Relaxed structures from a DFT study of these cases:
- an O vacancy with added H near the interface of amorphous Al2O3 on amorphous SiO2
- an O vacancy near the interface of amorphous Al2O3 on amorphous SiO2

They can include metastable forms and reference structures, such as a clean host or a free molecule. Learned potentials proposed many of the starting structures, and made any amorphous part.

A periodic cell (Al52HO147Si35, net moment 1 μB), relaxed in r2SCAN:
235
Lattice="11 0 0 0 11 0 0 0 24.3453" pbc="T T T"
Al 2.413 8.65 0.001
Al 5.391 0.935 0.138
Al 2.565 2.879 0.088
O 3.018 6.116 0.215
Si 7.196 7.346 0.153
O 4.234 8.617 0.222
O 1.104 1.947 0.377
Si 8.998 5.124 0.416
O 4.105 2.091 0.484
Al 6.088 4.724 0.525
O 2.563 10.326 0.655
Al 1.044 0.218 0.799
Al 10.591 2.801 0.88
O 7.748 4.311 1.13
O 6.154 6.476 1.107
O 8.142 8.296 1.128
O 9.477 1.565 1.203
Al 9.908 7.739 1.181
O 1.918 7.98 1.575
O 5.229 0.146 1.74
O 2.674 3.657 1.726
O 9.611 6.029 1.663
Al 4.195 9.709 1.742
Al 2.445 6.305 1.851
O 5.505 4.004 1.996
Al 4.205 2.893 2.143
O 10.975 3.589 2.421
O 10.588 8.514 2.538
O 0.729 10.84 2.526
Al 8.552 1.257 2.588
O 5.703 8.57 2.564
Al 7.42 9.093 2.678
Al 5.463 6.801 2.803
Al 1.361 9.147 2.83
O 7.555 10.817 2.79
Al 7.175 4.071 2.96
O 1.304 5.576 3.023
Al 10.335 5.146 3.054
O 3.737 6.491 3.109
O 7.13 2.242 3.15
Al 1.593 3.697 3.163
O 3.158 9.738 3.179
Al 5.951 0.834 3.275
O 4.432 1.94 3.607
O 8.773 4.383 3.725
O 6.361 5.583 3.781
Al 0.378 0.817 3.95
O 1.642 2.026 3.923
O 8.364 8.27 3.884
O 9.669 1.339 3.971
O 2.9 4.072 4.343
Al 10.234 7.988 4.254
O 10.206 6.243 4.414
O 1.027 8.507 4.451
O 5.524 10.733 4.635
Al 2.954 5.795 4.654
Al 3.841 10.195 4.724
Al 3.157 2.299 4.936
Al 9.424 2.331 5.421
Al 9.14 5.152 5.426
O 6.124 7.768 5.45
O 10.822 3.376 5.495
O 0.298 10.849 5.475
O 2.991 0.474 5.603
Al 6.202 5.9 5.567
Al 7.927 8.154 5.612
O 3.489 8.705 5.638
O 4.323 5.907 5.801
O 7.935 6.336 6.022
Al 1.801 8.287 5.973
O 9.816 8.49 5.971
O 8.348 3.562 6.089
O 1.842 6.532 6.079
O 7.888 9.946 6.093
Al 6.402 10.867 6.22
Al 9.653 10.313 6.391
Al 1.616 0.083 6.632
O 6.457 1.51 6.607
O 3.36 2.971 6.582
Al 4.855 8.117 6.588
O 9.499 1.136 6.705
O 5.965 4.441 6.681
O 10.209 5.449 6.92
Al 6.984 3.057 7.052
Al 4.243 4.521 7.135
Al 10.898 3.857 7.151
O 5.407 9.742 7.157
O 1.645 9.416 7.428
O 1.238 1.37 7.751
O 1.474 4.202 7.787
Al 1.692 5.931 7.762
Al 9.712 6.629 8.102
O 9.972 10.344 8.192
Al 10.45 1.174 8.309
Al 2.533 2.79 8.257
O 3.376 5.955 8.3
O 10.043 2.969 8.448
O 8.524 7.911 8.608
O 4.227 3.531 8.72
O 0.429 6.834 8.717
O 7.189 3.226 8.857
O 3.845 8.634 8.906
Al 5.481 9.682 8.906
O 8.662 5.512 9.053
Al 4.558 6.913 9.238
Al 2.201 9.203 9.168
Al 8.698 9.601 9.177
O 7.129 10.441 9.158
Al 8.825 3.774 9.448
O 5.905 5.62 9.512
Al 7.401 6.707 9.498
O 4.876 0.229 9.638
Al 5.66 3.831 9.644
O 6.044 8.105 9.776
O 1.95 2.619 9.957
H 1.113 5.004 10.01
O 2.24 10.695 10.097
O 10.751 0.944 10.174
Al 6.548 0.763 10.329
Al 0.603 6.558 10.591
O 1.891 7.895 10.552
O 8.183 1.387 10.679
Al 1.459 1.183 10.842
O 9.165 9.932 10.825
O 9.587 3.989 11.009
Si 9.451 0.475 11.117
O 5.759 2.719 11.063
O 10.157 7.342 11.114
Al 3.915 10.837 11.068
Al 1.535 3.893 11.229
O 4.268 6.869 11.157
O 7.569 6.955 11.294
Al 5.89 7.661 11.548
Si 3.086 7.889 11.72
O 5.828 0.034 11.838
O 3.883 9.253 11.766
O 3.126 3.974 11.897
O 2.941 0.878 12.132
O 0.791 2.444 12.192
O 1.005 5.541 12.171
Si 8.976 7.181 12.174
O 7.403 4.199 12.392
Si 9.005 4.327 12.47
O 9.908 0.753 12.648
Si 6.213 3.163 12.597
O 9.237 5.824 13.008
O 2.433 7.463 13.118
O 6.033 8.177 13.15
O 8.672 8.361 13.23
Si 10.623 2.056 13.302
Si 6.11 0.358 13.415
O 6.699 1.866 13.435
Si 3.501 3.893 13.438
O 9.655 3.312 13.535
O 5.119 3.974 13.469
Si 1.631 6.118 13.586
Si 3.197 0.952 13.765
Si 7.281 8.716 14.004
O 4.649 0.34 14.111
O 7.131 10.341 14.125
O 3.088 2.503 14.186
O 2.696 5.075 14.225
O 2.103 0.059 14.537
O 0.483 6.495 14.638
O 0.113 1.669 14.777
O 7.301 8.017 15.442
Si 0.996 0.598 15.597
Si 10.906 6.549 16.15
O 0.119 10.394 16.17
O 9.706 5.489 16.419
O 10.305 8.012 16.486
O 1.741 1.304 16.817
Si 6.902 7.941 16.997
O 1.133 6.235 17.138
O 5.411 7.336 17.164
Si 10.658 9.353 17.314
O 7.027 9.489 17.544
O 8.188 1.218 17.712
O 1.687 3.727 17.665
O 7.778 6.778 17.703
Si 8.828 5.556 17.794
O 3.205 8.323 17.877
O 8.194 4.051 18
Si 1.845 2.203 18.133
O 3.429 5.686 18.127
Si 1.869 5.245 18.168
Si 4.226 7.106 18.215
O 9.436 9.964 18.155
Si 7.984 10.64 18.234
O 0.746 9.011 18.44
Si 8.032 2.571 18.671
O 3.294 1.977 18.823
O 9.802 6.06 18.987
Si 2.241 8.984 18.988
O 0.746 1.71 19.241
O 6.548 2.349 19.313
O 2.7 10.483 19.282
O 1.183 5.31 19.646
O 7.365 10.856 19.723
O 4.741 7.201 19.764
Si 3.361 0.79 19.93
O 9.086 2.501 19.92
O 4.869 0.473 20.281
Si 6.368 1.029 20.261
Si 10.748 5.775 20.27
O 2.38 8.062 20.311
Si 0.824 1.39 20.849
Si 3.727 7.484 21.012
O 9.856 4.74 21.125
O 2.415 1.226 21.194
O 0.021 0.088 21.338
Si 9.636 3.179 21.302
O 0.041 6.927 21.324
O 0.109 2.593 21.649
O 6.664 1.424 21.764
O 3.471 6.188 21.922
O 4.382 8.659 21.913
O 9.927 8.997 22.233
O 8.6 2.911 22.513
Si 0.065 7.89 22.608
Si 10.171 10.537 22.625
O 8.766 0.307 22.818
Si 7.771 1.572 22.918
O 1.574 8.407 22.887
O 2.635 3.961 23.127
Si 5.132 9.089 23.249
Si 3.557 5.274 23.262
O 6.514 8.243 23.384
O 5.292 10.651 23.353
O 5.109 4.826 23.495
O 8.117 6.171 23.836
O 10.589 7.292 24.032
O 10.961 10.516 24.024
O 10.134 4.169 24.235
O 6.91 1.745 24.269

A periodic cell (Al52HO147Si35, net moment 1 μB), relaxed in r2SCAN:
235
Lattice="11 0 0 0 11 0 0 0 24.3453" pbc="T T T"
Al 2.384 8.399 0.032
Al 5.365 0.978 0.124
Al 2.504 2.886 0.136
O 2.871 6.319 0.184
Si 7.136 7.398 0.243
O 4.192 8.681 0.338
O 1.049 1.93 0.37
Si 8.909 5.133 0.411
O 4.077 2.131 0.503
Al 6.001 4.791 0.574
O 2.391 10.275 0.601
Al 0.885 0.194 0.767
Al 10.522 2.788 0.853
O 7.656 4.335 1.138
O 9.446 1.516 1.191
O 6.068 6.522 1.16
Al 9.862 7.743 1.224
O 8.1 8.286 1.25
O 9.567 6.018 1.642
Al 3.853 9.98 1.612
O 5.155 0.165 1.731
O 1.857 7.973 1.678
O 2.638 3.676 1.764
Al 2.384 6.293 1.917
O 5.44 4.077 2.063
Al 4.174 2.92 2.177
O 10.923 3.532 2.402
O 0.628 10.833 2.514
Al 8.52 1.253 2.588
O 10.518 8.503 2.605
Al 7.425 9.074 2.84
O 7.509 10.819 2.797
Al 5.437 6.762 2.893
O 5.809 8.449 2.935
Al 1.262 9.158 2.873
Al 7.139 4.095 2.997
Al 10.323 5.132 3.004
O 1.208 5.518 2.967
O 7.09 2.254 3.104
Al 1.521 3.656 3.197
O 3.693 6.42 3.154
O 3.08 9.829 3.182
Al 5.935 0.836 3.267
O 4.416 1.954 3.627
O 8.764 4.373 3.696
Al 0.331 0.828 3.941
O 1.652 1.967 3.902
O 6.363 5.6 3.901
O 9.623 1.349 3.981
O 8.395 8.382 4.111
O 10.182 6.253 4.338
O 2.778 4.034 4.425
Al 10.2 7.982 4.351
O 0.984 8.538 4.516
Al 3.024 5.731 4.739
Al 3.866 10.244 4.695
O 5.55 10.787 4.679
Al 3.158 2.299 4.983
Al 9.442 2.368 5.423
O 10.895 3.336 5.436
Al 9.143 5.186 5.366
O 0.251 10.862 5.481
O 2.989 0.494 5.61
Al 6.215 5.934 5.732
O 3.563 8.781 5.655
O 4.401 5.681 5.784
Al 7.894 8.188 5.828
O 7.982 6.368 5.972
Al 1.87 8.314 5.976
O 8.406 3.636 6.076
O 1.989 6.57 6.089
O 7.976 10.012 6.14
O 6.095 7.716 6.192
O 9.856 8.33 6.218
Al 6.5 10.995 6.226
O 6.558 1.649 6.532
Al 9.695 10.398 6.478
Al 1.601 0.102 6.621
O 9.504 1.221 6.747
O 3.548 2.929 6.675
O 10.307 5.502 6.758
O 6.112 4.574 6.973
Al 4.724 8.508 6.95
Al 7.105 3.138 7.113
Al 10.996 3.949 7.055
Al 4.362 4.525 7.229
O 5.6 9.987 7.3
O 1.659 9.456 7.387
O 1.266 1.444 7.69
O 1.587 4.24 7.691
Al 9.884 6.909 7.718
Al 1.887 5.96 7.791
Al 2.532 2.778 8.205
O 10.109 10.486 8.228
Al 10.504 1.319 8.33
O 3.591 5.899 8.29
O 10.137 3.118 8.393
O 0.549 6.885 8.56
O 8.78 8.124 8.563
O 3.965 8.762 8.573
O 8.703 5.697 8.754
O 7.349 3.235 8.909
O 4.314 3.632 8.957
Al 2.357 9.277 9.098
Al 5.683 9.638 9.05
Al 8.937 4.035 9.324
Al 8.943 9.71 9.301
Al 7.726 6.998 9.415
O 7.312 10.379 9.415
O 6.197 7.92 9.628
O 5.055 0.227 9.696
Al 5.879 3.63 9.835
O 1.988 2.693 9.89
H 0.43 4.87 10.015
O 2.354 10.824 9.965
Al 3.844 5.311 10.059
O 10.812 1.104 10.184
O 5.692 5.285 10.368
Al 0.645 6.587 10.425
O 1.883 8.033 10.419
Al 6.663 0.681 10.56
Al 1.54 1.263 10.805
O 9.547 9.94 10.897
O 8.266 1.261 11.001
O 9.322 4.046 10.984
Al 3.977 10.887 11.041
Al 1.516 4.041 11.075
O 10.232 7.349 11.072
Si 9.648 0.49 11.237
O 5.964 2.505 11.199
O 4.027 6.766 11.194
O 7.744 6.751 11.156
Al 5.871 6.973 11.247
Si 3.021 7.966 11.642
O 3.859 9.283 11.611
O 3.25 4.093 11.683
O 5.744 10.996 11.956
O 2.946 0.908 12.086
O 0.894 2.617 12.146
O 1.103 5.62 12.058
Si 9.043 7.135 12.111
Si 8.981 4.342 12.51
O 10.257 0.755 12.713
O 7.408 4.144 12.736
Si 6.316 3.003 12.761
O 5.995 7.77 12.813
O 9.322 5.827 13.015
O 2.312 7.648 13.057
O 8.563 8.306 13.116
Si 10.802 2.164 13.312
Si 3.514 3.932 13.292
Si 6.014 0.246 13.53
O 9.745 3.336 13.493
O 5.1 3.798 13.458
Si 1.667 6.216 13.484
O 6.75 1.698 13.621
Si 3.128 1.015 13.727
Si 7.077 8.43 13.797
O 2.941 2.591 14.027
O 2.808 5.19 14.029
O 6.842 10.024 14.128
O 4.549 0.429 14.194
O 2.028 0.111 14.471
O 0.539 6.443 14.595
O 0.21 1.849 14.838
O 7.08 7.727 15.252
Si 0.986 0.654 15.593
Si 10.941 6.539 16.091
O 0.069 10.466 16.143
O 9.761 5.461 16.373
O 10.339 8.017 16.377
O 1.8 1.272 16.823
Si 6.864 7.841 16.84
O 1.151 6.255 17.115
O 5.39 7.291 17.207
Si 10.647 9.351 17.237
O 7.069 9.419 17.296
O 8.181 1.163 17.605
O 1.688 3.735 17.626
O 7.78 6.721 17.566
Si 8.842 5.523 17.719
O 8.227 4.004 17.934
O 3.215 8.344 17.904
Si 1.854 2.217 18.111
O 9.412 9.905 18.101
Si 7.953 10.569 18.084
Si 1.849 5.25 18.155
O 3.406 5.695 18.184
Si 4.209 7.111 18.259
O 0.734 9.001 18.363
Si 8.03 2.51 18.575
O 3.291 2.011 18.831
O 9.77 6.08 18.935
Si 2.206 9.007 18.97
O 0.74 1.735 19.213
O 6.536 2.287 19.205
O 2.613 10.52 19.262
O 1.129 5.294 19.617
O 7.269 10.76 19.551
O 9.061 2.415 19.846
O 4.696 7.228 19.819
Si 3.326 0.8 19.911
Si 6.335 0.959 20.138
O 4.829 0.42 20.213
Si 10.689 5.756 20.23
O 2.328 8.114 20.322
Si 0.803 1.4 20.817
O 9.759 4.7 21.017
Si 3.651 7.503 21.039
O 2.394 1.248 21.184
Si 9.583 3.138 21.215
O 0.005 0.089 21.295
O 10.993 6.841 21.357
O 6.635 1.343 21.648
O 0.064 2.596 21.607
O 3.354 6.179 21.906
O 4.313 8.602 22.026
O 9.913 8.973 22.129
O 8.543 2.876 22.421
Si 10.121 10.511 22.544
Si 0.013 7.867 22.596
O 8.707 0.266 22.718
Si 7.721 1.534 22.811
O 1.525 8.354 22.903
O 2.494 4.042 23.239
Si 3.426 5.345 23.288
Si 5.059 9.126 23.329
O 5.137 10.7 23.356
O 6.476 8.348 23.5
O 4.96 4.896 23.588
O 8.018 6.215 23.876
O 10.501 7.348 24.042
O 10.839 10.493 23.975
O 6.881 1.736 24.174
O 10.015 4.149 24.218

A periodic cell (Al52HO147Si35, charge -1), relaxed in r2SCAN:
235
Lattice="11 0 0 0 11 0 0 0 24.3453" pbc="T T T"
Al 2.325 8.754 0.029
Al 5.337 1.002 0.134
Al 2.502 2.901 0.102
Si 7.127 7.48 0.168
O 4.151 8.702 0.239
O 1.004 1.994 0.303
O 2.923 6.167 0.265
Si 8.888 5.231 0.426
O 4.105 2.211 0.486
Al 5.971 4.87 0.558
O 2.495 10.439 0.623
Al 0.941 0.274 0.766
Al 10.494 2.875 0.821
O 9.405 1.604 1.137
O 7.624 4.422 1.125
O 6.067 6.615 1.103
Al 9.831 7.823 1.249
O 8.066 8.408 1.163
O 1.839 8.109 1.615
O 5.166 0.216 1.734
O 2.577 3.664 1.717
O 9.482 6.112 1.687
Al 4.112 9.798 1.765
Al 2.334 6.42 1.88
O 5.387 4.215 2.061
Al 4.144 3.023 2.158
O 10.87 3.623 2.378
Al 8.462 1.393 2.539
O 0.641 10.936 2.491
O 10.49 8.632 2.597
O 5.598 8.666 2.622
Al 7.318 9.215 2.722
Al 5.378 6.883 2.804
O 7.48 10.945 2.783
O 1.158 5.609 2.898
Al 1.277 9.252 2.912
Al 7.098 4.232 3
Al 10.281 5.221 3.038
O 7.034 2.381 3.079
Al 1.496 3.773 3.142
O 3.655 6.563 3.108
O 3.075 9.868 3.193
Al 5.887 0.945 3.271
O 4.396 2.047 3.591
O 8.72 4.455 3.738
O 6.343 5.793 3.841
Al 0.269 0.981 3.859
O 9.58 1.554 3.906
O 1.576 2.128 3.921
O 8.182 8.404 3.965
O 2.84 4.131 4.293
O 10.14 6.384 4.346
Al 10.165 8.127 4.317
O 0.974 8.615 4.532
Al 3.03 5.822 4.692
Al 3.783 10.32 4.733
O 5.474 10.869 4.663
Al 3.144 2.428 4.93
Al 9.388 2.601 5.338
O 0.182 0.062 5.368
O 10.804 3.642 5.422
Al 9.133 5.351 5.426
O 2.971 0.664 5.55
O 4.418 5.766 5.724
Al 6.202 6.086 5.721
Al 7.858 8.355 5.736
O 3.491 8.846 5.668
O 1.943 6.518 5.925
O 7.941 6.527 5.952
O 9.72 8.721 5.954
O 8.354 3.801 6.125
Al 1.77 8.306 6.089
O 7.83 10.191 6.081
Al 6.369 0.14 6.246
O 6.047 7.871 6.181
Al 9.599 10.551 6.311
Al 1.528 0.311 6.486
O 6.429 1.807 6.527
O 9.438 1.398 6.627
O 3.5 3.086 6.646
O 10.25 5.697 6.863
Al 4.653 8.623 6.943
O 6.102 4.727 7.002
Al 7.05 3.263 7.14
Al 10.992 4.13 7.088
Al 4.349 4.653 7.188
O 1.624 9.757 7.229
O 5.457 10.147 7.338
O 1.172 1.653 7.572
O 1.57 4.447 7.742
Al 1.875 6.289 7.808
Al 2.444 2.93 8.126
O 9.99 10.611 8.085
Al 10.413 1.427 8.195
Al 9.832 6.614 8.242
O 3.637 5.973 8.265
O 10.097 3.232 8.396
O 3.976 8.797 8.63
O 8.843 8.048 8.689
Al 2.183 8.984 8.777
O 8.494 5.618 8.926
O 7.275 3.229 8.957
O 4.344 3.719 9.002
Al 5.637 9.63 9.073
O 0.269 6.269 9.186
Al 8.918 9.752 9.166
O 7.279 10.378 9.266
Al 8.863 3.95 9.444
Al 7.636 7.026 9.531
O 2.055 2.632 9.842
O 6.152 7.941 9.753
O 2.167 10.609 9.81
Al 3.978 5.376 9.933
O 5.053 0.081 10.006
O 10.8 1.155 10.046
Al 5.849 3.568 9.962
H 2.301 5.097 10.085
O 5.776 5.274 10.457
Al 6.749 0.565 10.585
Al 1.484 1.158 10.615
O 1.871 7.943 10.57
O 8.32 1.412 10.676
Al 0.574 6.737 10.82
O 9.511 10.009 10.769
Al 3.616 10.622 10.832
O 9.517 4.189 11.03
Si 9.62 0.563 11.073
Al 1.826 3.864 11.166
O 4.048 6.719 11.209
O 5.939 2.371 11.312
O 7.768 6.865 11.282
Al 5.875 6.962 11.383
O 10.297 7.537 11.587
Si 3.035 7.883 11.73
O 3.449 3.898 11.825
O 3.829 9.236 11.804
O 2.772 0.758 11.92
O 6.669 10.603 12.023
O 0.947 2.554 12.088
O 1.111 5.428 12.057
Si 8.967 7.198 12.368
O 10.14 0.829 12.584
Si 9.056 4.343 12.561
O 7.508 3.948 12.668
Si 6.384 2.85 12.857
O 5.93 7.629 13.011
O 2.349 7.42 13.131
Si 10.848 2.132 13.235
O 9.179 5.817 13.184
Si 3.65 3.745 13.413
O 8.455 8.331 13.378
Si 6.239 0.057 13.472
Si 3.162 0.822 13.524
O 9.904 3.382 13.53
Si 1.697 5.991 13.535
O 4.641 0.277 13.643
O 6.848 1.564 13.724
O 5.234 3.674 13.66
O 3.045 2.359 14.005
Si 6.958 8.337 14.029
O 2.815 4.959 14.105
O 2.162 10.916 14.409
O 6.647 9.88 14.488
O 0.558 6.21 14.636
O 0.322 1.689 14.707
O 7.048 7.542 15.431
Si 1.098 0.514 15.485
O 0.122 10.375 16.05
Si 10.977 6.393 16.136
O 9.73 5.406 16.441
O 10.476 7.912 16.384
O 1.9 1.15 16.721
Si 6.834 7.706 17.008
O 1.153 6.044 17.177
Si 10.693 9.301 17.179
O 5.38 7.079 17.324
O 7 9.29 17.453
O 8.179 1.07 17.627
O 1.58 3.53 17.721
Si 8.864 5.443 17.82
O 7.802 6.649 17.758
O 3.085 8 17.837
O 8.253 3.92 17.98
O 9.403 9.81 17.985
Si 1.852 1.991 18.08
Si 7.948 10.475 18.116
Si 1.829 5.039 18.234
O 3.409 5.419 18.247
Si 4.151 6.869 18.306
O 0.772 9.101 18.352
Si 8.063 2.421 18.602
O 3.276 1.869 18.849
Si 2.254 8.887 18.888
O 9.821 5.956 19.03
O 2.986 10.301 19.031
O 0.745 1.332 19.094
O 6.573 2.223 19.233
O 7.331 10.704 19.611
O 1.154 5.156 19.71
O 4.601 7.121 19.849
Si 3.403 0.606 19.863
O 9.114 2.32 19.855
Si 6.412 0.92 20.206
O 4.898 0.431 20.337
Si 10.722 5.623 20.338
O 2.271 8.108 20.309
Si 0.796 1.173 20.727
O 2.349 0.835 21.094
O 9.771 4.569 21.114
Si 3.587 7.513 21.066
Si 9.725 2.983 21.221
O 10.79 0.083 21.335
O 0.288 2.56 21.37
O 0.039 6.709 21.464
O 6.806 1.361 21.671
O 4.29 8.691 21.925
O 3.303 6.233 21.975
O 9.945 8.868 22.176
O 8.894 2.538 22.527
Si 10.072 10.402 22.635
Si 0.061 7.79 22.658
Si 7.81 1.392 22.923
O 1.557 8.359 22.904
O 8.593 10.979 22.935
O 2.552 3.999 23.153
Si 3.442 5.328 23.311
Si 5.028 9.178 23.254
O 5.151 10.747 23.319
O 6.44 8.38 23.402
O 5.011 4.918 23.514
O 8.039 6.303 23.842
O 10.921 10.458 23.997
O 10.564 7.337 24.125
O 6.892 1.719 24.203
O 9.99 4.259 24.211

A periodic cell (Al52HO147Si35, charge -1), relaxed in r2SCAN:
235
Lattice="11 0 0 0 11 0 0 0 24.3453" pbc="T T T"
Al 2.39 8.399 0.037
Al 5.351 0.953 0.137
Al 2.501 2.873 0.132
O 2.861 6.299 0.168
Si 7.143 7.386 0.237
O 4.204 8.645 0.332
O 1.05 1.91 0.374
Si 8.907 5.116 0.404
O 4.069 2.115 0.504
Al 5.992 4.778 0.564
O 2.433 10.254 0.62
Al 0.927 0.17 0.782
Al 10.513 2.763 0.851
O 7.649 4.321 1.119
O 6.063 6.511 1.134
O 9.421 1.506 1.187
Al 9.861 7.727 1.244
O 8.098 8.272 1.253
O 9.565 5.999 1.633
O 5.157 0.141 1.738
O 2.628 3.673 1.748
O 1.849 7.957 1.671
Al 3.892 9.913 1.654
Al 2.369 6.269 1.903
O 5.432 4.065 2.049
Al 4.161 2.918 2.179
O 10.912 3.515 2.39
O 0.643 10.797 2.517
Al 8.513 1.247 2.601
O 10.519 8.482 2.626
Al 7.408 9.065 2.846
O 7.506 10.809 2.805
O 1.187 5.504 2.946
Al 5.415 6.753 2.87
O 5.776 8.453 2.88
Al 1.272 9.12 2.902
Al 7.138 4.089 2.989
Al 10.312 5.114 3.005
O 7.079 2.245 3.1
O 3.675 6.406 3.128
Al 1.503 3.639 3.188
O 3.092 9.771 3.211
Al 5.923 0.825 3.281
O 4.411 1.941 3.615
O 8.764 4.352 3.684
O 6.39 5.615 3.842
Al 0.334 0.796 3.942
O 1.642 1.945 3.878
O 9.635 1.345 3.977
O 8.373 8.368 4.112
O 10.178 6.234 4.336
O 2.755 4.017 4.396
Al 10.192 7.962 4.371
O 0.991 8.497 4.54
Al 2.989 5.717 4.739
Al 3.868 10.181 4.743
O 5.542 10.76 4.681
Al 3.146 2.276 4.965
Al 9.468 2.364 5.429
O 10.902 3.363 5.432
Al 9.151 5.162 5.379
O 0.253 10.84 5.476
O 2.979 0.464 5.592
O 4.433 5.614 5.659
Al 6.226 5.918 5.687
O 3.558 8.731 5.712
Al 7.887 8.168 5.844
O 7.981 6.352 5.932
Al 1.855 8.269 6.025
O 8.401 3.607 6.061
O 1.999 6.529 6.128
O 6.086 7.68 6.209
O 9.851 8.331 6.209
O 7.968 9.995 6.151
Al 6.481 10.957 6.244
O 6.557 1.612 6.541
Al 9.694 10.385 6.48
Al 1.601 0.092 6.627
O 3.558 2.907 6.619
O 9.522 1.21 6.737
O 10.292 5.499 6.768
O 6.134 4.552 6.899
Al 4.698 8.405 7.035
Al 7.098 3.113 7.105
Al 0.045 3.975 7.061
Al 4.391 4.513 7.144
O 5.568 9.935 7.293
O 1.653 9.458 7.41
O 1.28 1.453 7.675
O 1.649 4.254 7.669
Al 9.907 6.899 7.753
Al 1.985 5.962 7.932
O 3.791 6.032 8.102
Al 2.598 2.798 8.205
O 10.111 10.486 8.225
Al 10.524 1.329 8.325
O 10.137 3.129 8.37
O 0.565 6.917 8.547
O 8.769 8.132 8.543
O 3.943 8.801 8.649
O 8.691 5.704 8.744
O 7.304 3.256 8.899
O 4.309 3.638 8.85
Al 2.325 9.319 9.144
Al 5.667 9.678 9.052
Al 8.916 4.035 9.306
Al 8.922 9.723 9.282
Al 7.715 7.007 9.399
O 7.301 10.426 9.376
O 6.206 7.964 9.62
O 5.043 0.269 9.696
Al 5.811 3.686 9.825
O 2.019 2.709 9.874
Al 3.778 5.563 9.927
O 2.351 10.873 9.995
H 0.304 4.833 10.106
O 10.813 1.112 10.17
O 5.637 5.359 10.311
Al 0.731 6.549 10.409
Al 6.66 0.732 10.537
O 1.864 8.122 10.487
Al 1.536 1.328 10.831
O 9.521 9.945 10.88
O 8.268 1.278 10.978
O 9.19 4.017 10.98
Al 1.635 4.131 11.005
O 10.272 7.316 11.037
O 7.753 6.772 11.141
Al 3.966 10.935 11.054
Si 9.644 0.498 11.214
O 5.955 2.573 11.209
O 4.051 6.89 11.198
Al 5.88 7.013 11.242
Si 3.011 8.041 11.701
O 3.815 9.379 11.741
O 3.243 4.006 11.805
O 5.767 0.025 11.937
O 2.967 0.966 12.117
O 0.889 2.62 12.127
O 1.144 5.634 12.086
Si 9.083 7.125 12.075
Si 8.942 4.337 12.51
O 10.248 0.75 12.694
Si 6.29 3.035 12.789
O 7.372 4.193 12.816
O 6.029 7.803 12.809
O 9.336 5.818 12.989
O 2.349 7.646 13.121
O 8.611 8.293 13.101
Si 10.799 2.168 13.275
Si 3.487 3.895 13.385
Si 6.041 0.259 13.51
O 9.722 3.321 13.476
Si 1.691 6.209 13.508
O 6.768 1.712 13.608
O 5.08 3.76 13.565
Si 3.147 1.007 13.756
Si 7.128 8.449 13.775
O 2.793 5.174 14.118
O 6.896 10.046 14.101
O 4.58 0.417 14.196
O 2.93 2.557 14.152
O 2.053 0.081 14.495
O 0.535 6.454 14.602
O 0.205 1.832 14.807
O 7.112 7.752 15.243
Si 0.981 0.65 15.57
Si 10.934 6.545 16.086
O 0.061 10.461 16.129
O 9.759 5.462 16.385
O 10.318 8.016 16.39
O 1.756 1.272 16.829
Si 6.869 7.852 16.822
O 1.135 6.272 17.129
O 5.389 7.305 17.19
Si 10.643 9.357 17.229
O 7.07 9.428 17.292
O 8.175 1.175 17.608
O 1.683 3.746 17.628
O 7.772 6.729 17.567
Si 8.837 5.534 17.724
O 8.219 4.015 17.947
O 3.22 8.363 17.904
Si 1.837 2.224 18.104
O 9.415 9.92 18.102
Si 7.953 10.577 18.076
Si 1.841 5.262 18.152
O 3.399 5.71 18.177
Si 4.21 7.123 18.245
O 0.733 9.008 18.358
Si 8.026 2.519 18.58
O 3.28 2.009 18.816
O 9.755 6.088 18.95
Si 2.202 9.011 18.97
O 0.733 1.758 19.224
O 6.535 2.292 19.218
O 2.599 10.523 19.282
O 7.262 10.759 19.542
O 1.123 5.301 19.62
O 9.059 2.419 19.85
O 4.698 7.229 19.807
Si 3.319 0.811 19.907
Si 6.333 0.956 20.138
O 4.822 0.431 20.206
Si 10.684 5.761 20.236
O 2.329 8.107 20.314
Si 0.802 1.412 20.823
O 9.759 4.7 21.024
Si 3.653 7.493 21.031
O 2.396 1.273 21.183
Si 9.571 3.14 21.224
O 0.021 0.09 21.297
O 10.988 6.842 21.369
O 0.048 2.591 21.625
O 6.643 1.31 21.65
O 3.353 6.164 21.89
O 4.321 8.586 22.02
O 9.923 8.982 22.136
O 8.514 2.882 22.417
Si 0.017 7.871 22.607
Si 10.142 10.518 22.554
O 8.734 0.282 22.731
Si 7.717 1.527 22.82
O 1.534 8.352 22.903
O 2.495 4.021 23.222
Si 3.421 5.329 23.276
Si 5.065 9.107 23.328
O 5.137 10.681 23.356
O 6.49 8.34 23.49
O 4.957 4.881 23.571
O 8.032 6.209 23.866
O 10.875 10.495 23.976
O 10.505 7.361 24.054
O 6.864 1.719 24.172
O 10.012 4.128 24.21
